Relaxed structures from a DFT study of interstitial H near the interface of amorphous Al2O3 on amorphous InGaZnO4

They can include metastable forms and reference structures, such as a clean host or a free molecule. Learned potentials proposed many of the starting structures, and made any amorphous part.

A periodic cell (Al104Ga40HIn40O316Zn40, net moment 1 μB), relaxed in HSE06:
541
Lattice="11 11 0 -11 11 0 0 0 25.6374" pbc="T T T"
O -3.419 9.466 0.216
O 7.579 9.471 0.217
O 0.263 9.907 0.235
O 0.263 20.909 0.226
Ga -2.695 3.755 0.301
Ga -2.693 14.779 0.326
In 2.592 3.951 0.477
In 2.591 14.954 0.494
O -5.297 7.202 0.638
O 5.701 7.205 0.648
Zn -4.091 11.226 0.647
Zn 6.911 11.232 0.65
Zn -7.451 11.547 0.659
Zn 3.543 11.547 0.666
In -1.593 20.075 1.048
Ga -5.309 5.317 1.066
O -2.017 5.329 1.075
In -0.043 6.13 1.145
In -7.419 7.525 1.057
In 3.578 7.522 1.057
O 1.39 7.707 1.109
In -1.594 9.071 1.05
Ga -5.312 16.317 1.07
O -2.02 16.347 1.107
O 1.393 18.714 1.111
O -5.16 14.225 1.169
O 5.841 14.226 1.17
In -0.042 17.139 1.158
O 3.836 5.402 1.272
O 3.84 16.404 1.281
O -1.916 2.686 1.609
Zn -0.006 2.885 1.612
O -7.658 9.811 1.575
O 3.339 9.81 1.58
O -7.94 13.211 1.628
O 3.061 13.21 1.637
O -1.912 13.696 1.62
Zn -0.002 13.885 1.625
O 0.391 0.955 1.721
O 0.391 11.955 1.73
Zn -9.536 9.647 1.818
Zn 1.462 9.635 1.824
O 0.921 4.472 2.181
O 0.926 15.474 2.187
O -5.189 11.287 2.316
O 5.812 11.288 2.319
O -1.341 7.53 2.519
O -2.189 10.558 2.487
O 8.811 10.564 2.483
O -1.334 18.545 2.524
Ga -5.181 13.107 2.563
Ga 5.816 13.108 2.564
O -4.618 5.57 2.855
Zn -2.556 5.797 2.93
O -4.624 16.567 2.86
Zn -2.554 16.814 2.96
O -6.703 7.704 3.067
O 4.29 7.702 3.068
Ga -0.625 11.284 3.09
Ga 10.376 11.29 3.084
Ga -8.147 13.02 3.427
Ga 2.851 13.018 3.436
Zn -2.143 2.856 3.518
O 0.415 9.716 3.492
In -6.721 9.879 3.455
In 4.274 9.877 3.46
Zn -2.142 13.856 3.527
O 0.421 20.726 3.49
O 1.07 6.711 3.704
O 1.073 17.715 3.705
O -3.83 13.045 3.815
O 7.169 13.048 3.813
O -6.392 13.662 3.877
O 4.607 13.663 3.879
Ga 1.357 4.867 3.963
Ga -0.25 7.967 3.95
Zn -5.998 15.67 3.983
Zn 5.003 15.673 3.98
Ga 1.359 15.871 3.969
Ga -0.241 18.979 3.952
In -3.612 10.905 4.133
In 7.385 10.906 4.128
O -8.086 11.346 4.118
O 2.909 11.343 4.126
O -1.7 4.549 4.261
Zn 2.886 7.112 4.266
In -4.983 7.33 4.285
In 6.011 7.327 4.282
O -1.692 15.545 4.276
Zn 2.892 18.114 4.264
O 1.649 3.001 4.362
O -4.968 9.386 4.4
O 6.032 9.383 4.398
O 1.648 14.003 4.367
O -0.88 1.453 4.484
O -0.88 12.449 4.489
O 3.216 5.176 4.563
O 3.218 16.177 4.565
O -3.107 6.904 5.011
Zn -9.377 10.182 5.033
Zn 1.615 10.174 5.035
O -3.106 17.897 4.997
O -8.023 8.827 5.127
O 2.975 8.824 5.128
O -2.25 10.071 5.51
O 8.748 10.071 5.504
Ga -5.298 13.398 5.507
Ga 5.703 13.401 5.506
O -4.827 15.199 5.531
O 6.173 15.203 5.527
Zn 0.132 2.955 5.673
O -0.374 8.109 5.743
Zn 0.13 13.959 5.676
O -0.375 19.112 5.744
O 0.859 4.908 5.882
O -4.429 11.87 5.939
O 6.569 11.87 5.936
O 0.862 15.911 5.887
In -2.756 5.009 5.955
In -2.759 16.004 5.961
O -5.944 6.839 6.12
O 5.059 6.838 6.121
In 2.79 4.034 6.372
In 2.791 15.035 6.375
In -1.225 11.538 6.495
In 9.773 11.537 6.49
In -2.346 8.229 6.573
O -6.863 13.32 6.585
O 4.138 13.322 6.586
In -2.35 19.228 6.565
Zn 0.28 6.539 6.719
O -10.175 10.737 6.724
O 0.825 10.735 6.727
Zn 0.278 17.542 6.72
In -7.13 8.296 6.933
In 3.871 8.295 6.934
O -1.266 2.597 7.037
O -1.266 13.598 7.041
Zn -8.258 11.94 7.119
Zn 2.742 11.94 7.116
O 1.494 2.536 7.189
O 1.494 13.536 7.19
O -6.846 10.393 7.298
O 4.155 10.392 7.297
Zn -5.366 5.397 7.383
O -1.608 6.307 7.368
Zn -5.369 16.396 7.386
O -1.613 17.309 7.367
O 1.731 7.695 7.614
O 1.73 18.696 7.613
In -4.627 10.819 7.673
In 6.373 10.819 7.67
O -3.566 4.433 7.785
O -3.941 8.815 7.81
O 7.058 8.813 7.804
O -3.568 15.433 7.791
Ga 0.821 9.309 7.924
Ga 0.821 20.31 7.921
O 3.987 4.494 8.001
O 3.991 15.495 8.004
O -2.559 11.421 8.156
O 8.44 11.421 8.151
In -2.91 13.557 8.514
In 8.091 13.558 8.511
Ga -6.585 13.719 8.559
Ga 4.416 13.719 8.56
O -0.864 9.061 8.657
O -4.916 12.891 8.655
O 6.085 12.891 8.656
O -0.863 20.063 8.657
In 0.247 3.019 8.815
In 0.245 14.018 8.816
Zn -2.44 5.512 9.013
O -6.8 8.326 9.027
O 4.201 8.326 9.027
Zn -2.441 16.513 9.015
O -7.663 12.168 9.116
O 3.339 12.167 9.115
Ga -7.112 10.221 9.189
Ga 3.89 10.221 9.189
O -5.083 6.111 9.276
O 5.915 6.112 9.278
O -9.021 9.77 9.35
O 1.98 9.77 9.351
O -0.029 1.094 9.553
O -1.557 3.792 9.635
Zn 2.254 7.594 9.58
In -4.704 8.138 9.644
In 6.298 8.138 9.642
O -0.03 12.093 9.554
O -1.559 14.793 9.638
Zn 2.252 18.593 9.579
O -5.299 10.382 9.786
O 5.705 10.381 9.783
O 1.663 3.901 10.02
In -1.629 10.925 9.993
In 9.372 10.924 9.987
O 1.66 14.903 10.021
Zn -9.327 11.512 10.147
Zn 1.674 11.513 10.145
O -2.672 7.056 10.227
Ga -1.013 7.907 10.156
O -2.673 18.059 10.226
Ga -1.014 18.908 10.154
Ga 4.7 5.296 10.372
O 0.486 6.926 10.402
O -6.487 14.439 10.373
O 4.51 14.439 10.374
Ga 4.698 16.296 10.367
O 0.483 17.924 10.402
Zn -4.861 12.237 10.556
Zn 6.144 12.235 10.556
O -2.909 12.501 10.592
O 8.095 12.5 10.59
O 3.22 6.431 10.768
O 3.218 17.429 10.766
Ga 2.864 3.028 11.192
Ga 2.862 14.029 11.191
O -1.256 9.373 11.318
O -1.256 20.374 11.315
In 1.188 5.327 11.612
In 1.182 16.325 11.613
In -1.804 2.842 11.738
O -8.82 12.421 11.721
O 2.179 12.422 11.72
In -1.809 13.842 11.742
O -7.621 9.36 11.862
O 3.383 9.362 11.861
O -5.559 5.932 12.029
O 5.444 5.933 12.032
Zn -3.457 6.268 11.973
Ga -6.778 7.518 11.985
Ga 4.226 7.52 11.987
O -5.109 8.483 11.952
O 5.893 8.486 11.956
Zn -3.457 17.27 11.975
O -5.745 12.214 12.239
O 5.258 12.214 12.239
O -0.058 3.697 12.266
O -0.058 14.687 12.269
O -2.887 4.513 12.398
Zn -6.011 10.329 12.416
Zn 4.992 10.33 12.42
O -2.884 15.517 12.404
O 2.842 4.267 12.517
O 2.835 15.265 12.52
O -0.867 1.09 12.799
O -0.871 12.084 12.798
Ga 0.954 1.269 13.073
Ga -1.208 8.936 13.118
Ga 0.951 12.269 13.069
Ga -1.209 19.936 13.114
O -2.704 7.753 13.215
O -2.704 18.754 13.216
Ga -8.716 9.108 13.348
Ga 2.288 9.108 13.346
Zn 4.353 4.902 13.443
O 0.543 8.277 13.438
Zn 4.351 15.902 13.438
O 0.54 19.275 13.438
O 3.272 7.354 13.524
O 3.268 18.351 13.522
O 0.596 5.614 13.656
Ga -5.065 13.036 13.696
Ga 5.936 13.037 13.696
O 0.584 16.611 13.655
Ga -4.317 8.43 13.763
Ga 6.685 8.433 13.767
O -3.215 13.18 13.78
O 7.786 13.181 13.784
O -9.46 10.749 13.93
O 1.543 10.751 13.925
O -5.126 14.837 14.028
O 5.873 14.84 14.026
Al 0.061 3.997 14.053
Al -3.242 4.053 14.062
O -4.761 10.178 14.074
O 6.245 10.181 14.079
Al 0.057 14.993 14.056
Al -3.245 15.053 14.066
O 1.021 2.543 14.344
O 1.012 13.535 14.348
O -1.51 9.932 14.611
O 9.485 9.934 14.603
Al 0.65 6.98 14.666
Al 0.645 17.977 14.665
O -1.552 3.813 14.845
In -1.696 12.063 14.792
In 9.306 12.066 14.794
O -1.557 14.804 14.851
O -3.523 5.572 15.041
O -3.524 16.574 15.046
O -7.891 9.222 15.121
O 3.115 9.228 15.12
O -5.254 7.596 15.22
O 5.748 7.603 15.226
Al -7.354 7.499 15.335
Al 3.651 7.504 15.336
O 4.135 5.697 15.359
O -5.685 12.446 15.377
O 5.316 12.447 15.377
O 4.131 16.692 15.356
O -0.797 7.232 15.62
O -0.8 18.232 15.621
Al -9.049 10.435 15.672
Al 1.953 10.437 15.665
Al -4.822 10.924 15.672
Al 6.186 10.929 15.676
Al -5.165 5.672 15.82
O 1.982 6.773 15.756
Al -5.162 16.68 15.83
O 1.977 17.766 15.754
O 3.081 3.406 15.853
O 3.078 14.402 15.853
Al 1.412 2.529 16.094
O 0.675 4.269 16.122
Al 2.458 5.05 16.102
Al -2.362 6.488 16.065
Al -1.164 8.967 16.071
Al 1.412 13.526 16.096
O 0.671 15.265 16.122
Al 2.456 16.046 16.102
Al -2.364 17.489 16.071
Al -1.168 19.97 16.061
O -3.182 11.314 16.215
O 7.823 11.317 16.224
O -8.756 12.001 16.32
O 2.245 11.999 16.323
O -2.811 8.243 16.373
O 8.191 8.246 16.374
O 0.475 9.658 16.379
Al -6.398 13.757 16.422
Al 4.601 13.755 16.422
O 0.465 20.662 16.383
O -0.467 1.875 16.458
O -0.467 12.87 16.47
Al -1.166 3.576 16.666
Al -1.168 14.573 16.67
O -5.471 9.742 16.792
O 5.535 9.749 16.799
O -5.244 15.094 16.784
O 5.754 15.091 16.779
Al -4.494 8.205 16.925
Al 6.512 8.214 16.933
O -2.065 5.139 17.201
O 8.083 13.807 17.245
O -2.069 16.135 17.205
O -7.039 7.657 17.296
O 3.969 7.663 17.301
O -2.918 13.799 17.255
O -4.337 6.375 17.356
O -4.336 17.387 17.364
Al -3.711 4.32 17.621
Al -3.711 15.312 17.631
O -8.275 10.16 17.695
O 2.732 10.162 17.704
Al -6.813 9.305 17.843
Al 4.195 9.31 17.85
Al -3.107 12.142 17.769
Al 7.901 12.153 17.777
O 2.528 5.215 17.872
O -6.704 12.928 17.934
O 4.299 12.929 17.935
O 2.522 16.211 17.872
O 1.539 2.579 18.071
Al 0.993 9.577 18.088
Al -8.367 12.054 18.15
O 1.54 13.576 18.073
Al 0.981 20.581 18.093
Al 2.638 12.053 18.152
Al 2.741 6.878 18.342
Al 2.731 17.876 18.338
O -0.679 3.512 18.503
O -0.803 9.08 18.55
O -0.681 14.509 18.507
Al -0.111 1.792 18.648
Al 1.151 4.308 18.632
O 1.381 7.945 18.575
O -4.521 11.525 18.638
Al -0.109 12.786 18.636
Al 1.144 15.306 18.635
O 1.373 18.946 18.569
O -0.808 20.094 18.574
O -4.29 8.476 18.707
O 6.728 8.492 18.715
O 6.489 11.536 18.651
O -1.672 11.79 18.739
O -10.132 11.207 18.836
O 0.865 11.2 18.836
O 9.327 11.813 18.754
O 0.116 5.746 18.897
O 0.113 16.748 18.895
Al -3.801 6.774 19.142
Al -3.797 17.782 19.146
Al -1.544 5.047 19.211
Al -1.545 16.05 19.214
O -3.538 4.741 19.331
O -2.062 6.831 19.324
Al -0.305 7.432 19.275
O -3.537 15.742 19.338
O -2.061 17.834 19.326
Al -0.308 18.438 19.278
Al -5.888 12.508 19.476
Al 5.119 12.508 19.475
O -6.461 9.343 19.628
O 4.548 9.351 19.634
Al -1.511 10.277 19.643
Al 9.483 10.306 19.657
Al -4.632 9.955 19.782
Al 6.379 9.968 19.792
O -7.669 11.886 19.888
O 3.339 11.886 19.891
O 3.459 17.736 19.948
O 3.467 6.743 19.953
O 1.878 4.252 20.345
O -5.053 6.384 20.351
O 5.952 6.394 20.352
H -2.952 12.462 20.415
O 0.441 12.917 20.447
O 1.862 15.248 20.35
O 0.451 1.919 20.451
O -3.003 10.097 20.473
O 7.993 10.171 20.503
O -5.052 13.821 20.459
O 5.982 13.805 20.457
Al -6.16 7.761 20.735
Al 4.848 7.77 20.739
Al -10.028 11.204 20.721
Al 0.963 11.203 20.72
Al -4.851 15.635 20.797
Al 6.15 15.624 20.789
O -1.235 4.71 20.942
O -8.941 9.76 20.852
O 2.054 9.763 20.853
Al -7.248 10.469 20.939
Al 3.748 10.467 20.946
O -5.437 11.346 20.868
O 5.57 11.355 20.882
O -1.233 15.72 20.945
O 0.098 7.481 21.003
O 0.104 18.48 21.004
Al 2.949 5.481 21.062
O -0.572 10.384 21.086
Al 2.943 16.474 21.058
O -0.562 21.382 21.088
Al 1.304 3.006 21.472
O -4.816 8.782 21.455
O 6.2 8.789 21.455
Al 1.283 14.004 21.478
O 4.369 15.572 21.641
O 4.374 4.587 21.655
Al 0.054 5.783 21.803
Al 1.654 8.176 21.77
Al -4.373 12.667 21.796
Al 6.596 12.666 21.814
Al 0.055 16.788 21.801
Al 1.659 19.175 21.77
O -7.394 8.243 22
O 3.613 8.259 22
O 1.821 6.293 22.148
Al -3.413 9.609 22.119
Al 7.589 9.624 22.131
O 8.258 13.351 22.247
O 1.819 17.281 22.152
O -3.818 4.857 22.305
O -2.725 13.41 22.314
O -3.816 15.878 22.311
Al -2.132 4.204 22.389
Al -2.118 15.246 22.416
O -10.005 11.471 22.535
O 0.988 11.474 22.532
O -8.308 13.455 22.498
O 2.676 13.462 22.506
O 0.443 3.985 22.63
O 0.418 14.976 22.642
O -7.138 10.935 22.747
O 3.858 10.942 22.751
Al -0.402 10.247 22.872
Al -6.846 14.353 22.905
Al 4.137 14.363 22.913
Al -0.395 21.245 22.87
O -1.947 9.08 22.985
O 9.055 9.082 22.985
O -3.999 11.107 22.973
O 6.992 11.112 23.001
O -1.214 5.942 23.083
O -5.383 13.379 23.117
O 5.601 13.389 23.124
O -1.222 16.948 23.08
O 0.755 8.862 23.271
Al -8.534 11.852 23.3
Al 2.457 11.855 23.302
O 0.759 19.857 23.271
O -5.963 6.466 23.604
O 5.034 6.474 23.615
Al -6.848 7.932 23.624
Al 4.147 7.936 23.628
Al -4.422 5.765 23.709
Al -5.64 10.854 23.701
Al 5.348 10.853 23.719
Al -4.425 16.772 23.718
Al -1.716 7.466 23.754
Al -1.72 18.472 23.758
Al 8.697 12.727 23.862
Al -2.276 12.76 23.906
O -1.687 3.546 24.195
O -3.414 7.166 24.182
O -5.627 9.146 24.228
O 5.365 9.148 24.239
O -1.003 11.541 24.19
O 9.987 11.532 24.175
O -3.416 18.173 24.19
Al 0.101 3.925 24.319
O -1.674 14.572 24.251
Al 0.114 14.927 24.34
O -6.927 14.471 24.671
O 4.062 14.479 24.678
O 2.829 8.067 24.758
O 2.835 19.063 24.757
Al 1.04 8.399 25.005
O -8.861 11.531 24.957
O 2.139 11.523 24.959
Al -5.278 13.642 25.017
Al 5.714 13.651 25.019
Al 1.044 19.397 25.004
O -4.307 4.618 25.102
O -4.3 15.628 25.112
O 1.003 5.121 25.216
O -0.732 7.662 25.221
Al -4.442 8.225 25.176
Al 6.554 8.228 25.185
O -5.802 11.81 25.206
O 5.192 11.818 25.215
O -3.496 12.961 25.19
O 7.501 12.964 25.172
O 1.008 16.131 25.227
O -0.731 18.662 25.222
O 0.569 2.563 25.325
O 0.589 13.564 25.34
Al 0.432 0.739 25.487
Al 0.437 11.737 25.5
